Relaxed crystal structures

WSbO5 (I-4m2), relaxed in r2SCAN+rVV10:
{"group": "I-4m2", "cell": {"a": 7.252, "c": 3.983}, "sites": [["W", "2a", 0, 0, 0], ["Sb", "2c", 0, 0.5, 0.25], ["O", "2d", 0, 0.5, 0.75], ["O", "8i", 0.203, 0, 0.7486]]}

WSbO5 (C2/c), relaxed in r2SCAN+rVV10:
{"group": "C2/c", "cell": {"a": 26.848, "b": 4.935, "c": 5.365, "beta": 95.39}, "sites": [["Sb", "4c", 0.25, 0.25, 0], ["Sb", "4e", 0, 0.3044, 0.25], ["W", "8f", 0.1128, 0.2488, 0.8968], ["O", "8f", 0.0413, 0.4037, 0.9319], ["O", "8f", 0.0882, 0.0388, 0.6314], ["O", "8f", 0.1242, 0.4501, 0.2238], ["O", "8f", 0.1753, 0.1273, 0.9395], ["O", "8f", 0.2685, 0.0652, 0.7037]]}

WSbO5 (P1), relaxed in r2SCAN+rVV10:
{"group": "P1", "cell": {"a": 13.47, "b": 4.958, "c": 5.368, "alpha": 89.99, "beta": 96.08, "gamma": 79.41}, "sites": [["Sb", "1a", 0, 0.304, 0.25], ["Sb", "1a", 0, 0.7053, 0.7502], ["Sb", "1a", 0.2203, 0.1354, 0.9232], ["W", "1a", 0.231, 0.6322, 0.4288], ["W", "1a", 0.7689, 0.8629, 0.0714], ["Sb", "1a", 0.7797, 0.3558, 0.5774], ["W", "1a", 0.4929, 0.0104, 0.9536], ["W", "1a", 0.5068, 0.4882, 0.4594], ["O", "1a", 0.0816, 0.3626, 0.9299], ["O", "1a", 0.0829, 0.5558, 0.4339], ["O", "1a", 0.9171, 0.6384, 0.0649], ["O", "1a", 0.9184, 0.4445, 0.5698], ["O", "1a", 0.1789, 0.9532, 0.6182], ["O", "1a", 0.1795, 0.8588, 0.1326], ["O", "1a", 0.8201, 0.0391, 0.3663], ["O", "1a", 0.8215, 0.1306, 0.8807], ["O", "1a", 0.2548, 0.3248, 0.2344], ["O", "1a", 0.2568, 0.4283, 0.7285], ["O", "1a", 0.7427, 0.6838, 0.7719], ["O", "1a", 0.7455, 0.58, 0.2662], ["O", "1a", 0.3629, 0.9444, 0.9396], ["O", "1a", 0.3622, 0.6839, 0.4416], ["O", "1a", 0.6377, 0.0465, 0.0507], ["O", "1a", 0.637, 0.3075, 0.5525], ["O", "1a", 0.5306, 0.7881, 0.7053], ["O", "1a", 0.5317, 0.6921, 0.2089], ["O", "1a", 0.468, 0.2156, 0.2765], ["O", "1a", 0.4686, 0.3274, 0.7798]]}

WSbO5 (P1), relaxed in r2SCAN+rVV10:
{"group": "P1", "cell": {"a": 7.546, "b": 7.386, "c": 7.536, "alpha": 89.76, "beta": 90.07, "gamma": 120.47}, "sites": [["Sb", "1a", 0.09, 0, 0.015], ["Sb", "1a", 0.0226, 0.03, 0.5127], ["Sb", "1a", 0.5203, -0.0037, 0.0126], ["W", "1a", 0.0329, 0.4816, -0.0099], ["W", "1a", 0.5507, 0.5147, 0.0134], ["W", "1a", 0.5337, 1.0095, 0.5143], ["W", "1a", 0.0205, 0.5137, 0.4893], ["Sb", "1a", 0.514, 0.4964, 0.5124], ["O", "1a", 0.4204, 0.1985, -0.006], ["O", "1a", 0.2309, 0.4173, 0.0202], ["O", "1a", 0.8132, 0.2117, 0.9825], ["O", "1a", 0.601, 0.7842, 0.0398], ["O", "1a", 0.8144, 0.5764, 0.9998], ["O", "1a", 0.2163, 0.7911, 0.0313], ["O", "1a", 0.4481, 0.2066, 0.5366], ["O", "1a", 0.2107, 0.3898, 0.5041], ["O", "1a", 0.809, 0.2133, 0.5381], ["O", "1a", 0.5982, 0.7903, 0.4872], ["O", "1a", 0.819, 0.5845, 0.5185], ["O", "1a", 0.2389, 0.7751, 0.4863], ["O", "1a", 0.5498, 0.0395, 0.2661], ["O", "1a", 0.5038, 0.9516, 0.7588], ["O", "1a", 0.5276, 0.4722, 0.256], ["O", "1a", 0.5166, 0.5198, 0.7699], ["O", "1a", 0.9908, 0.4708, 0.2543], ["O", "1a", 0.0526, 0.5207, 0.7566], ["O", "1a", 0.1403, 0.0158, 0.2846], ["O", "1a", 0.1168, -0.014, 0.7427]]}

WSbO5 (Cc), relaxed in r2SCAN+rVV10:
{"group": "Cc", "cell": {"a": 26.646, "b": 4.936, "c": 5.363, "beta": 98.41}, "sites": [["Sb", "4a", 0, 0.2959, 0.25], ["Sb", "4a", 0.1109, 0.2548, 0.938], ["W", "4a", 0.2475, 0.247, 0.0218], ["W", "4a", 0.3865, 0.2484, 0.0782], ["O", "4a", 0.0394, 0.4043, 0.9396], ["O", "4a", 0.0863, 0.0545, 0.6256], ["O", "4a", 0.1313, 0.4312, 0.261], ["O", "4a", 0.1836, 0.1212, 0.9641], ["O", "4a", 0.2694, 0.953, 0.7969], ["O", "4a", 0.2377, 0.5551, 0.1851], ["O", "4a", 0.3222, 0.3667, 0.0214], ["O", "4a", 0.4101, 0.4572, 0.3525], ["O", "4a", 0.3732, 0.054, 0.7425], ["O", "4a", 0.457, 0.0952, 0.0593]]}

WSbO5 (P1), relaxed in r2SCAN+rVV10:
{"group": "P1", "cell": {"a": 26.472, "b": 4.956, "c": 5.336, "alpha": 90.03, "beta": 86.92, "gamma": 90.02}, "sites": [["Sb", "1a", 0, 0.295, 0.25], ["Sb", "1a", 0.0018, 0.7105, 0.7341], ["Sb", "1a", 0.1086, 0.244, 0.8278], ["Sb", "1a", 0.6722, 0.7429, 0.0135], ["Sb", "1a", 0.7807, 0.7944, 0.5902], ["Sb", "1a", 0.7789, 0.2101, 0.1062], ["Sb", "1a", 0.891, 0.7523, 0.1692], ["Sb", "1a", 0.8896, 0.2525, 0.6714], ["W", "1a", 0.1175, 0.7451, 0.326], ["W", "1a", 0.2439, 0.2348, 0.7192], ["W", "1a", 0.257, 0.7493, 0.2123], ["W", "1a", 0.3831, 0.261, 0.6458], ["W", "1a", 0.3978, 0.7492, 0.1395], ["W", "1a", 0.5237, 0.2388, 0.5623], ["W", "1a", 0.5372, 0.7495, 0.0579], ["W", "1a", 0.6633, 0.2437, 0.5146], ["O", "1a", 0.0398, 0.3963, 0.8893], ["O", "1a", 0.0418, 0.5939, 0.3946], ["O", "1a", 0.0901, 0.0391, 0.5356], ["O", "1a", 0.0901, 0.9397, 0.0497], ["O", "1a", 0.1279, 0.4434, 0.1256], ["O", "1a", 0.1292, 0.5529, 0.6199], ["O", "1a", 0.1802, 0.1183, 0.7865], ["O", "1a", 0.1817, 0.8617, 0.2841], ["O", "1a", 0.2656, 0.9439, 0.5371], ["O", "1a", 0.2666, 0.0557, 0.0345], ["O", "1a", 0.2356, 0.5439, 0.9566], ["O", "1a", 0.2352, 0.4518, 0.4572], ["O", "1a", 0.3189, 0.3582, 0.7066], ["O", "1a", 0.3212, 0.6395, 0.2033], ["O", "1a", 0.3751, 0.0441, 0.3807], ["O", "1a", 0.3761, 0.9524, 0.8819], ["O", "1a", 0.406, 0.4431, 0.9591], ["O", "1a", 0.4045, 0.554, 0.461], ["O", "1a", 0.4593, 0.1425, 0.63], ["O", "1a", 0.4618, 0.8603, 0.1264], ["O", "1a", 0.5443, 0.9431, 0.3806], ["O", "1a", 0.5464, 0.0538, 0.8806], ["O", "1a", 0.5154, 0.548, 0.8018], ["O", "1a", 0.514, 0.4534, 0.2994], ["O", "1a", 0.6004, 0.6164, 0.0518], ["O", "1a", 0.5988, 0.3602, 0.5515], ["O", "1a", 0.6906, 0.5374, 0.3049], ["O", "1a", 0.6904, 0.4389, 0.7908], ["O", "1a", 0.6527, 0.9428, 0.7156], ["O", "1a", 0.6512, 0.0507, 0.2212], ["O", "1a", 0.7409, 0.8957, 0.9514], ["O", "1a", 0.7386, 0.0929, 0.4458], ["O", "1a", 0.8225, 0.9192, 0.248], ["O", "1a", 0.8213, 0.0886, 0.7474], ["O", "1a", 0.8643, 0.5571, 0.8824], ["O", "1a", 0.8642, 0.4501, 0.3817], ["O", "1a", 0.9162, 0.95, 0.4592], ["O", "1a", 0.9161, 0.0574, 0.9586], ["O", "1a", 0.9592, 0.5886, 0.0932], ["O", "1a", 0.958, 0.4196, 0.5928]]}

WSbO5 (P21), relaxed in r2SCAN+rVV10:
{"group": "P2_1", "cell": {"a": 26.231, "b": 4.976, "c": 5.353, "beta": 86.83}, "sites": [["Sb", "2a", 0.1108, 0.295, 0.3292], ["Sb", "2a", 0.1121, 0.7082, 0.8166], ["Sb", "2a", 0.2207, 0.2439, 0.9071], ["Sb", "2a", 0.0005, 0.7515, 0.2492], ["W", "2a", 0.2275, 0.7449, 0.4073], ["W", "2a", 0.3597, 0.1955, 0.838], ["W", "2a", 0.3638, 0.6968, 0.3205], ["W", "2a", 0.4978, 0.2996, 0.759], ["O", "2a", 0.1508, 0.3956, 0.9689], ["O", "2a", 0.1525, 0.5956, 0.4736], ["O", "2a", 0.201, 0.0387, 0.6173], ["O", "2a", 0.2012, 0.9434, 0.1319], ["O", "2a", 0.2386, 0.4474, 0.2047], ["O", "2a", 0.2402, 0.5522, 0.6979], ["O", "2a", 0.292, 0.1165, 0.8687], ["O", "2a", 0.2933, 0.8593, 0.3676], ["O", "2a", 0.3773, 0.9351, 0.6198], ["O", "2a", 0.3775, 0.0404, 0.1241], ["O", "2a", 0.3457, 0.5381, 0.0356], ["O", "2a", 0.3469, 0.435, 0.5392], ["O", "2a", 0.4296, 0.3592, 0.7915], ["O", "2a", 0.432, 0.6359, 0.2878], ["O", "2a", 0.4851, 0.063, 0.457], ["O", "2a", 0.4846, 0.9538, 0.954], ["O", "2a", 0.0262, 0.951, 0.5368], ["O", "2a", 0.0261, 0.0539, 0.0362], ["O", "2a", 0.0694, 0.5872, 0.1733], ["O", "2a", 0.0684, 0.4185, 0.6729]]}

SbO2 (C2/c), no spin, relaxed in r2SCAN+rVV10:
{"group": "C2/c", "cell": {"a": 12.08, "b": 4.844, "c": 5.37, "beta": 104.76}, "sites": [["Sb", "4c", 0.25, 0.25, 0], ["Sb", "4e", 0, 0.2163, 0.25], ["O", "8f", 0.0936, 0.0882, 0.9663], ["O", "8f", 0.1918, 0.4422, 0.6695]]}

WSbO5 (P-1), relaxed in r2SCAN+rVV10:
{"group": "P-1", "cell": {"a": 26.326, "b": 4.942, "c": 5.35, "alpha": 89.98, "beta": 86.74, "gamma": 90.02}, "sites": [["Sb", "2i", 0.0697, 0.242, 0.7076], ["Sb", "2i", 0.1803, 0.299, 0.2921], ["Sb", "2i", 0.1807, 0.704, 0.788], ["Sb", "2i", 0.2903, 0.2417, 0.8735], ["W", "2i", 0.0656, 0.7453, 0.2061], ["W", "2i", 0.2972, 0.7438, 0.3732], ["W", "2i", 0.4238, 0.2876, 0.7873], ["W", "2i", 0.4378, 0.7878, 0.2944], ["O", "2i", 0.9986, 0.1131, 0.7502], ["O", "2i", 0.0523, 0.4487, 0.4091], ["O", "2i", 0.0516, 0.5556, 0.9164], ["O", "2i", 0.0919, 0.041, 0.9955], ["O", "2i", 0.0919, 0.9447, 0.4832], ["O", "2i", 0.1393, 0.4025, 0.6431], ["O", "2i", 0.139, 0.5943, 0.1407], ["O", "2i", 0.2212, 0.4, 0.9374], ["O", "2i", 0.2223, 0.5918, 0.4421], ["O", "2i", 0.2702, 0.0391, 0.5834], ["O", "2i", 0.2702, 0.9407, 0.0971], ["O", "2i", 0.3089, 0.4443, 0.1719], ["O", "2i", 0.31, 0.5538, 0.6657], ["O", "2i", 0.3622, 0.1214, 0.8314], ["O", "2i", 0.3619, 0.8671, 0.3312], ["O", "2i", 0.4469, 0.9587, 0.5851], ["O", "2i", 0.4465, 0.0664, 0.0824], ["O", "2i", 0.4148, 0.5656, -0.002], ["O", "2i", 0.4152, 0.4585, 0.4954], ["O", "2i", 0.4994, 0.3602, 0.7515]]}

WSbO5 (P-1), relaxed in r2SCAN+rVV10:
{"group": "P-1", "cell": {"a": 6.813, "b": 4.848, "c": 5.464, "alpha": 90.6, "beta": 103.32, "gamma": 66.81}, "sites": [["W", "2i", 0.303, 0.1229, 0.3091], ["Sb", "2i", 0.2664, 0.6211, 0.8051], ["O", "2i", 0.029, 0.0761, 0.2593], ["O", "2i", 0.2095, 0.3243, 0.9832], ["O", "2i", 0.2119, 0.4531, 0.4777], ["O", "2i", 0.6062, 0.1416, 0.3584], ["O", "2i", 0.5833, 0.2783, 0.8597]]}

WSbO5 (Pc), relaxed in r2SCAN+rVV10:
{"group": "Pc", "cell": {"a": 26.476, "b": 4.958, "c": 5.346, "beta": 87.08}, "sites": [["Sb", "2a", 0, 0.2883, 0.25], ["Sb", "2a", 0.1099, 0.2566, 0.8296], ["Sb", "2a", 0.7792, 0.7952, 0.6015], ["Sb", "2a", 0.8895, 0.748, 0.1766], ["W", "2a", 0.2467, 0.2457, 0.7772], ["W", "2a", 0.3866, 0.2538, 0.6934], ["W", "2a", 0.5267, 0.2463, 0.6129], ["W", "2a", 0.6663, 0.2493, 0.5384], ["O", "2a", 0.0389, 0.4036, 0.9005], ["O", "2a", 0.0867, 0.0554, 0.5393], ["O", "2a", 0.1311, 0.4317, 0.1321], ["O", "2a", 0.1831, 0.1245, 0.7842], ["O", "2a", 0.2688, 0.9533, 0.5321], ["O", "2a", 0.2381, 0.5541, 0.9512], ["O", "2a", 0.3223, 0.3584, 0.7036], ["O", "2a", 0.3784, 0.0561, 0.3684], ["O", "2a", 0.408, 0.4524, 0.9519], ["O", "2a", 0.4624, 0.1415, 0.6231], ["O", "2a", 0.5482, 0.9537, 0.3706], ["O", "2a", 0.5183, 0.5555, 0.7889], ["O", "2a", 0.6025, 0.3646, 0.5454], ["O", "2a", 0.6899, 0.4567, 0.7912], ["O", "2a", 0.654, 0.0542, 0.2155], ["O", "2a", 0.7377, 0.0989, 0.4515], ["O", "2a", 0.8205, 0.9129, 0.2524], ["O", "2a", 0.8624, 0.5523, 0.8897], ["O", "2a", 0.914, 0.9456, 0.4667], ["O", "2a", 0.9572, 0.5842, 0.1007]]}

WSbO5 (P21/c), relaxed in r2SCAN+rVV10:
{"group": "P2_1/c", "cell": {"a": 5.351, "b": 4.942, "c": 26.332, "beta": 93.23}, "sites": [["W", "4e", 0.1678, 0.2442, 0.1168], ["W", "4e", 0.2459, 0.2103, 0.7567], ["Sb", "4e", 0.2388, 0.7023, 0.4987], ["Sb", "4e", 0.3334, 0.2422, 0.3905], ["O", "4e", 0.0441, 0.5398, 0.7338], ["O", "4e", 0.0425, 0.0396, 0.4105], ["O", "4e", 0.1, 0.0894, 0.0424], ["O", "4e", 0.1254, 0.555, 0.3708], ["O", "4e", 0.2095, 0.1308, 0.6815], ["O", "4e", 0.2914, 0.1229, 0.3185], ["O", "4e", 0.3688, 0.5547, 0.6286], ["O", "4e", 0.3977, 0.1019, 0.9598], ["O", "4e", 0.4423, 0.0588, 0.5897], ["O", "4e", 0.4582, 0.5659, 0.2662]]}
